Relaxed surfaces of Pt2LiAl (P4/mmm)

Miller indices refer to the conventional cell with roughly a = 4.0 Å, c = 3.4 Å. A slab's termination, or an adsorbate's site, needn't be the most stable one. Unless it was free, the lattice is the bulk crystal's, which may come from another functional.

A (111) slab (4 Al, 4 Li and 8 Pt atoms), relaxed in RPBE:
16
Lattice="5.2902 0 0 2.095 4.8577 0 0 0 20.7893" pbc="T T F"
Li 7.15 4.703 6.693
Al 3.434 2.259 7.122
Pt 6.077 2.279 7.235
Pt 4.499 4.677 7.235
Al 1.548 1.018 9.3
Pt 4.203 0.983 9.285
Pt 2.567 3.47 9.285
Li 5.209 3.426 9.371
Li 3.277 2.155 11.418
Pt 5.918 2.111 11.505
Pt 4.282 4.599 11.505
Al 6.938 4.563 11.49
Pt 3.986 0.904 13.555
Pt 2.409 3.302 13.555
Al 5.052 3.323 13.667
Li 1.335 0.878 14.096

A (111) slab with O added as an adsorbate (4 Al, 4 Li, 1 O and 8 Pt atoms), relaxed in RPBE with the first 8 atoms held:
17
Lattice="5.2902 0 0 2.095 4.8577 0 0 0 20.7893" pbc="T T F"
Li 7.15 4.703 5.443
Al 3.434 2.259 5.872
Pt 6.077 2.279 5.985
Pt 4.499 4.677 5.985
Al 1.548 1.018 8.05
Pt 4.203 0.983 8.035
Pt 2.567 3.47 8.035
Li 5.209 3.426 8.121
Li 3.212 2.085 10.136
Pt 5.839 2.056 10.238
Al 6.839 4.543 10.224
Pt 4.214 4.528 10.291
Pt 2.319 3.239 12.178
Pt 3.691 0.738 12.308
Al 4.993 3.231 12.511
Li 1.087 0.842 13.191
O 4.888 1.868 13.637

A (111) slab with O added as an adsorbate (4 Al, 4 Li, 1 O and 8 Pt atoms), relaxed in RPBE with the first 8 atoms held:
17
Lattice="5.2902 0 0 2.095 4.8577 0 0 0 20.7893" pbc="T T F"
Li 7.15 4.703 5.443
Al 3.434 2.259 5.872
Pt 6.077 2.279 5.985
Pt 4.499 4.677 5.985
Al 1.548 1.018 8.05
Pt 4.203 0.983 8.035
Pt 2.567 3.47 8.035
Li 5.209 3.426 8.121
Li 3.119 2.051 10.116
Pt 5.742 2.012 10.249
Pt 4.121 4.475 10.249
Al 6.782 4.461 10.281
Pt 3.572 0.758 12.28
Pt 2.111 2.98 12.28
Al 4.994 3.285 12.408
Li 0.922 0.606 12.871
O 3.892 2.56 13.579

A (111) slab with CO added as an adsorbate (4 Al, 1 C, 4 Li, 1 O and 8 Pt atoms), relaxed in RPBE with the first 8 atoms held:
18
Lattice="5.2902 0 0 2.095 4.8577 0 0 0 20.7893" pbc="T T F"
Li 7.15 4.703 5.443
Al 3.434 2.259 5.872
Pt 6.077 2.279 5.985
Pt 4.499 4.677 5.985
Al 1.548 1.018 8.05
Pt 4.203 0.983 8.035
Pt 2.567 3.47 8.035
Li 5.209 3.426 8.121
Li 3.238 2.131 10.167
Al 6.897 4.537 10.225
Pt 5.886 2.092 10.265
Pt 4.252 4.578 10.265
Al 4.796 3.155 12.34
Pt 3.872 0.757 12.445
Pt 2.228 3.257 12.444
Li 1.283 0.844 12.728
C 6.966 4.583 13.939
O 7.022 4.622 15.119

A (111) slab (4 Al, 4 Li and 8 Pt atoms), relaxed in RPBE with the first 8 atoms held:
16
Lattice="5.2902 0 0 2.095 4.8577 0 0 0 20.7893" pbc="T T F"
Li 7.15 4.703 5.443
Al 3.434 2.259 5.872
Pt 6.077 2.279 5.985
Pt 4.499 4.677 5.985
Al 1.548 1.018 8.05
Pt 4.203 0.983 8.035
Pt 2.567 3.47 8.035
Li 5.209 3.426 8.121
Li 3.379 2.222 10.167
Al 7.044 4.633 10.242
Pt 6.023 2.183 10.254
Pt 4.39 4.666 10.254
Pt 4.115 0.988 12.3
Pt 2.538 3.387 12.3
Al 5.178 3.406 12.409
Li 1.461 0.96 12.826
